Relaxed structures from a DFT study of S substituting for Ru at the Σ3 (111)[1-10] symmetric tilt grain boundary in CsCl-type RuAl

They can include metastable forms and reference structures, such as a clean host or a free molecule. Learned potentials proposed many of the starting structures, and made any amorphous part.

A periodic cell (56 Al, 55 Ru and 1 S atoms), relaxed in r2SCAN with the first 20 atoms held:
112
Lattice="8.4373 0 0 4.2186 7.3069 0 0 0 24.9677" pbc="T T T"
Al 4.219 1.218 0
Al 8.437 1.218 0
Al 6.328 4.871 0
Al 10.547 4.871 0
Ru 2.109 0 1.16
Ru 6.328 0 1.16
Ru 4.219 3.653 1.16
Ru 8.437 3.653 1.16
Al 2.109 2.436 1.958
Al 6.328 2.436 1.958
Al 4.219 6.089 1.958
Al 8.437 6.089 1.958
Al 2.109 2.436 23.01
Al 6.328 2.436 23.01
Al 4.219 6.089 23.01
Al 8.437 6.089 23.01
Ru 2.109 0 23.808
Ru 6.328 0 23.808
Ru 4.219 3.653 23.808
Ru 8.437 3.653 23.808
Ru 4.219 1.218 2.614
Ru 8.437 1.218 2.613
Ru 6.328 4.87 2.613
Ru 10.547 4.871 2.617
Al 2.11 0 3.733
Al 4.218 3.654 3.756
Al 8.439 3.654 3.756
Al 10.547 7.305 3.755
Ru 2.11 2.438 4.491
Ru 6.329 2.436 4.485
Ru 4.218 6.088 4.49
Ru 8.44 6.088 4.491
Al 4.224 1.221 5.351
Al 8.433 1.221 5.351
Al 6.329 4.865 5.351
Al 10.548 4.871 5.381
Ru 2.11 0 6.202
Ru 4.214 3.658 6.254
Ru 8.444 3.658 6.254
Ru 10.547 7.3 6.253
Al 2.11 2.443 7.118
Al 6.329 2.437 7.095
Al 4.214 6.088 7.118
Al 8.444 6.087 7.119
Ru 4.207 1.212 7.983
Ru 8.451 1.213 7.984
Ru 6.329 4.887 7.983
Ru 10.548 4.873 8.062
Al 2.11 0.002 8.647
Al 4.215 3.658 8.765
Al 8.443 3.659 8.766
Al 10.547 7.304 8.763
Ru 6.329 2.436 9.725
Ru 2.11 2.353 9.872
Ru 4.295 6.134 9.876
Ru 8.362 6.135 9.875
Al 4.323 1.28 10.477
Al 8.335 1.28 10.478
Al 6.33 4.751 10.479
Al 10.547 4.872 10.567
S 2.11 0.001 11.162
Ru 4.216 3.657 11.378
Ru 8.442 3.657 11.38
Ru 10.548 7.303 11.375
Al 6.329 2.436 12.386
Al 2.109 2.477 12.554
Al 4.187 6.072 12.557
Al 8.47 6.071 12.557
Ru 2.11 0.002 13.436
Ru 6.328 0.039 13.7
Ru 4.252 3.635 13.703
Ru 8.403 3.634 13.705
Al 4.145 1.175 14.424
Al 8.511 1.174 14.424
Al 6.327 4.961 14.424
Al 10.546 4.873 14.483
Ru 6.328 2.439 15.039
Ru 2.109 2.474 15.158
Ru 4.187 6.073 15.161
Ru 8.468 6.072 15.162
Al 2.109 0.003 16.105
Al 6.327 0.005 16.264
Al 4.22 3.655 16.266
Al 8.435 3.655 16.268
Ru 4.212 1.217 16.974
Ru 8.442 1.217 16.974
Ru 6.328 4.88 16.975
Ru 10.547 4.873 17.021
Al 6.327 2.437 17.836
Al 2.108 2.434 17.853
Al 4.221 6.093 17.853
Al 8.434 6.092 17.853
Ru 2.109 0.001 18.69
Ru 6.327 0.005 18.74
Ru 4.222 3.653 18.741
Ru 8.432 3.652 18.741
Al 4.213 1.215 19.606
Al 8.442 1.215 19.606
Al 6.327 4.878 19.606
Al 10.546 4.871 19.623
Ru 2.109 2.435 20.479
Ru 6.328 2.435 20.473
Ru 4.219 6.089 20.479
Ru 8.436 6.089 20.479
Al 2.109 -0.001 21.201
Al 6.327 0.002 21.224
Al 4.22 3.651 21.224
Al 8.435 3.651 21.225
Ru 8.438 1.217 22.35
Ru 10.546 4.871 22.35
Ru 4.217 1.217 22.35
Ru 6.328 4.873 22.35

A slab (56 Al, 55 Ru and 1 S atoms, net moment 7.4 μB), relaxed in r2SCAN with the first 20 atoms held:
112
Lattice="8.4373 0 0 4.2186 7.3069 0 0 0 36.33" pbc="T T F"
Al 2.105 2.441 15.773
Al 6.323 2.441 15.773
Al 4.214 6.095 15.773
Al 8.433 6.095 15.773
Ru 2.105 0.006 16.574
Ru 6.323 0.006 16.574
Ru 4.214 3.659 16.574
Ru 8.433 3.659 16.574
Al 4.214 1.224 17.731
Al 8.433 1.224 17.731
Al 6.323 4.877 17.731
Al 10.542 4.877 17.731
Ru 2.105 0.006 18.892
Ru 6.323 0.006 18.892
Ru 4.214 3.659 18.892
Ru 8.433 3.659 18.892
Al 2.105 2.441 19.678
Al 6.323 2.441 19.678
Al 4.214 6.095 19.678
Al 8.433 6.095 19.678
Ru 8.341 3.589 6.545
Ru 6.356 0.072 6.568
Ru 4.256 3.65 6.58
Al 4.096 1.146 7.229
Al 8.608 1.133 7.207
Al 10.486 4.869 7.16
Al 6.337 5.045 7.219
Ru 6.335 2.44 7.829
Ru 4.132 6.04 7.932
Ru 2.123 2.513 7.954
Ru 8.485 6.076 7.971
Al 2.104 0.006 8.869
Al 6.315 0.023 9.021
Al 4.233 3.643 9.029
Al 8.425 3.658 9.007
Ru 8.45 1.213 9.74
Ru 6.323 4.898 9.749
Ru 4.196 1.214 9.761
Ru 10.544 4.877 9.787
Al 2.102 2.441 10.627
Al 6.326 2.441 10.601
Al 4.215 6.097 10.622
Al 8.432 6.093 10.631
Ru 2.104 0.005 11.453
Ru 6.325 0.008 11.495
Ru 4.217 3.659 11.498
Ru 8.43 3.657 11.491
Al 4.209 1.22 12.382
Al 8.439 1.221 12.373
Al 6.325 4.883 12.378
Al 10.541 4.876 12.387
Ru 2.104 2.441 13.244
Ru 6.324 2.442 13.232
Ru 4.214 6.095 13.242
Ru 8.432 6.095 13.245
Al 2.104 0.005 13.965
Al 6.324 0.008 13.985
Al 4.216 3.658 13.987
Al 8.431 3.657 13.984
Ru 4.213 1.224 15.112
Ru 8.433 1.224 15.111
Ru 6.323 4.878 15.112
Ru 10.542 4.877 15.113
Ru 4.214 1.224 20.351
Ru 8.433 1.222 20.355
Ru 6.321 4.879 20.356
Ru 10.545 4.879 20.356
Al 2.104 0.004 21.487
Al 6.326 0.004 21.486
Al 4.215 3.66 21.487
Al 8.433 3.659 21.477
Ru 2.103 2.442 22.212
Ru 6.326 2.442 22.212
Ru 4.215 6.095 22.221
Ru 8.433 6.093 22.211
Al 4.215 1.224 23.043
Al 8.433 1.222 23.084
Al 6.323 4.878 23.085
Al 10.544 4.878 23.085
Ru 2.106 0.008 23.987
Ru 6.324 0.008 23.987
Ru 4.215 3.659 23.987
Ru 8.434 3.659 23.968
Al 2.094 2.45 24.81
Al 6.336 2.45 24.81
Al 4.215 6.095 24.835
Al 8.434 6.082 24.809
Ru 4.215 1.225 25.621
Ru 8.434 1.221 25.698
Ru 6.322 4.88 25.699
Ru 10.546 4.88 25.7
Al 8.434 3.66 26.539
Al 2.099 0.005 26.582
Al 6.331 0.005 26.581
Al 4.215 3.668 26.58
Ru 2.108 2.443 27.399
Ru 6.323 2.443 27.399
Ru 8.434 6.098 27.397
Ru 4.215 6.097 27.462
Al 4.215 1.225 28.07
Al 8.434 1.205 28.27
Al 6.306 4.891 28.272
Al 10.562 4.891 28.272
Ru 8.434 3.662 29.114
Ru 2.179 0.052 29.218
Ru 6.252 0.052 29.217
Ru 4.215 3.577 29.216
Al 2.006 2.502 29.866
Al 6.424 2.502 29.866
Al 8.434 5.985 29.862
Al 4.215 6.1 29.887
S 4.215 1.228 30.525

A slab (56 Al, 55 Ru and 1 S atoms, net moment 6.1 μB), relaxed in r2SCAN with the first 20 atoms held:
112
Lattice="8.4373 0 0 4.2186 7.3069 0 0 0 36.33" pbc="T T F"
Al 2.105 2.441 15.773
Al 6.323 2.441 15.773
Al 4.214 6.095 15.773
Al 8.433 6.095 15.773
Ru 2.105 0.006 16.574
Ru 6.323 0.006 16.574
Ru 4.214 3.659 16.574
Ru 8.433 3.659 16.574
Al 4.214 1.224 17.731
Al 8.433 1.224 17.731
Al 6.323 4.877 17.731
Al 10.542 4.877 17.731
Ru 2.105 0.006 18.892
Ru 6.323 0.006 18.892
Ru 4.214 3.659 18.892
Ru 8.433 3.659 18.892
Al 2.105 2.441 19.678
Al 6.323 2.441 19.678
Al 4.214 6.095 19.678
Al 8.433 6.095 19.678
S 2.579 0.284 6.426
Ru 8.179 3.517 6.429
Ru 4.199 3.846 6.51
Ru 10.697 7.205 6.509
Al 10.3 4.739 7.162
Al 8.547 1.153 7.26
Al 4.44 1.352 7.257
Al 6.316 5.015 7.261
Ru 6.457 2.521 7.937
Ru 4.036 5.995 7.944
Ru 8.41 6.177 7.95
Ru 2.165 2.382 7.95
Al 6.283 0.062 8.987
Al 4.241 3.599 8.988
Al 8.486 3.691 8.961
Al 6.284 7.291 8.97
Ru 10.55 4.883 9.726
Ru 4.194 1.214 9.774
Ru 8.438 1.208 9.754
Ru 6.312 4.891 9.754
Al 6.325 2.444 10.621
Al 2.097 2.456 10.614
Al 4.211 6.093 10.647
Al 8.44 6.082 10.613
Ru 2.109 0.009 11.481
Ru 6.321 0.008 11.489
Ru 4.215 3.656 11.489
Ru 8.428 3.657 11.477
Al 4.215 1.225 12.398
Al 8.435 1.222 12.382
Al 6.322 4.881 12.382
Al 10.539 4.876 12.361
Ru 2.103 2.444 13.239
Ru 6.328 2.445 13.242
Ru 4.21 6.094 13.247
Ru 8.433 6.093 13.239
Al 2.103 0.005 13.978
Al 6.322 0.007 13.982
Al 4.214 3.658 13.982
Al 8.434 3.66 13.979
Ru 4.212 1.223 15.111
Ru 8.433 1.225 15.111
Ru 6.324 4.877 15.111
Ru 10.542 4.878 15.109
Ru 4.214 1.224 20.355
Ru 8.433 1.224 20.354
Ru 6.324 4.878 20.354
Ru 10.542 4.877 20.354
Al 2.105 0.005 21.484
Al 6.323 0.005 21.483
Al 4.214 3.659 21.483
Al 8.433 3.659 21.483
Ru 2.105 2.441 22.214
Ru 6.323 2.441 22.214
Ru 4.214 6.095 22.214
Ru 8.433 6.095 22.214
Al 4.214 1.224 23.08
Al 8.433 1.224 23.08
Al 6.323 4.877 23.08
Al 10.542 4.877 23.08
Ru 2.105 0.006 23.98
Ru 6.323 0.006 23.98
Ru 4.214 3.659 23.98
Ru 8.433 3.659 23.98
Al 2.105 2.441 24.809
Al 6.323 2.441 24.809
Al 4.214 6.094 24.809
Al 8.433 6.094 24.809
Ru 4.214 1.222 25.696
Ru 8.433 1.222 25.696
Ru 6.323 4.876 25.696
Ru 10.542 4.876 25.696
Al 2.105 0.004 26.571
Al 6.323 0.004 26.571
Al 4.214 3.658 26.571
Al 8.433 3.658 26.571
Ru 2.105 2.439 27.387
Ru 6.323 2.439 27.387
Ru 4.214 6.093 27.387
Ru 8.433 6.093 27.387
Al 4.214 1.222 28.251
Al 8.433 1.222 28.25
Al 6.323 4.876 28.25
Al 10.542 4.876 28.251
Ru 2.105 0.004 29.177
Ru 6.323 0.004 29.177
Ru 4.214 3.658 29.177
Ru 8.433 3.658 29.178
Al 2.105 2.438 29.837
Al 6.323 2.438 29.837
Al 4.214 6.092 29.837
Al 8.433 6.092 29.837

A slab (56 Al and 56 Ru atoms, net moment 8.8 μB), relaxed in r2SCAN with the first 20 atoms held:
112
Lattice="8.4373 0 0 4.2186 7.3069 0 0 0 36.33" pbc="T T F"
Al 2.105 2.441 15.773
Al 6.323 2.441 15.773
Al 4.214 6.095 15.773
Al 8.433 6.095 15.773
Ru 2.105 0.006 16.574
Ru 6.323 0.006 16.574
Ru 4.214 3.659 16.574
Ru 8.433 3.659 16.574
Al 4.214 1.224 17.731
Al 8.433 1.224 17.731
Al 6.323 4.877 17.731
Al 10.542 4.877 17.731
Ru 2.105 0.006 18.892
Ru 6.323 0.006 18.892
Ru 4.214 3.659 18.892
Ru 8.433 3.659 18.892
Al 2.105 2.441 19.678
Al 6.323 2.441 19.678
Al 4.214 6.095 19.678
Al 8.433 6.095 19.678
Ru 8.342 3.59 6.546
Ru 6.355 0.073 6.568
Ru 4.256 3.649 6.58
Al 4.095 1.145 7.228
Al 8.608 1.133 7.206
Al 10.487 4.87 7.159
Al 6.337 5.045 7.218
Ru 6.335 2.44 7.828
Ru 4.132 6.041 7.933
Ru 2.123 2.514 7.954
Ru 8.485 6.075 7.971
Al 2.104 0.006 8.869
Al 6.315 0.023 9.021
Al 4.233 3.644 9.03
Al 8.425 3.658 9.007
Ru 8.45 1.213 9.74
Ru 6.323 4.897 9.749
Ru 4.196 1.214 9.761
Ru 10.545 4.877 9.787
Al 2.102 2.441 10.627
Al 6.326 2.441 10.601
Al 4.215 6.097 10.622
Al 8.432 6.093 10.631
Ru 2.104 0.005 11.453
Ru 6.325 0.008 11.495
Ru 4.217 3.658 11.498
Ru 8.43 3.657 11.491
Al 4.209 1.22 12.382
Al 8.439 1.221 12.373
Al 6.325 4.883 12.378
Al 10.541 4.876 12.386
Ru 2.104 2.441 13.244
Ru 6.324 2.442 13.232
Ru 4.214 6.095 13.242
Ru 8.432 6.095 13.245
Al 2.104 0.005 13.965
Al 6.324 0.008 13.985
Al 4.216 3.658 13.987
Al 8.431 3.657 13.984
Ru 4.213 1.223 15.112
Ru 8.433 1.223 15.111
Ru 6.323 4.878 15.112
Ru 10.542 4.877 15.112
Ru 4.214 1.224 20.349
Ru 8.433 1.222 20.356
Ru 6.321 4.879 20.355
Ru 10.544 4.878 20.355
Al 2.104 0.005 21.488
Al 6.324 0.005 21.488
Al 4.214 3.66 21.488
Al 8.433 3.659 21.471
Ru 2.102 2.443 22.213
Ru 6.326 2.443 22.213
Ru 4.214 6.095 22.219
Ru 8.433 6.093 22.213
Al 4.214 1.224 23.042
Al 8.433 1.221 23.084
Al 6.321 4.879 23.084
Al 10.544 4.879 23.084
Ru 2.106 0.007 23.992
Ru 6.322 0.007 23.991
Ru 4.214 3.659 23.992
Ru 8.433 3.66 23.957
Al 2.089 2.451 24.814
Al 6.339 2.451 24.814
Al 4.214 6.097 24.821
Al 8.433 6.077 24.814
Ru 4.214 1.224 25.619
Ru 8.433 1.215 25.704
Ru 6.315 4.882 25.704
Ru 10.551 4.882 25.704
Al 8.433 3.66 26.503
Al 2.107 0.008 26.591
Al 6.321 0.008 26.59
Al 4.214 3.656 26.591
Ru 2.085 2.454 27.395
Ru 6.344 2.454 27.395
Ru 4.214 6.094 27.441
Ru 8.433 6.072 27.396
Al 4.214 1.225 28.062
Al 8.433 1.182 28.298
Al 6.288 4.899 28.298
Al 10.578 4.899 28.298
Ru 8.433 3.659 29.054
Ru 2.195 0.058 29.23
Ru 6.234 0.058 29.23
Ru 4.214 3.556 29.229
Al 1.988 2.508 29.928
Al 6.44 2.508 29.928
Al 8.433 5.959 29.929
Al 4.214 6.095 29.879
Ru 4.214 1.223 30.508
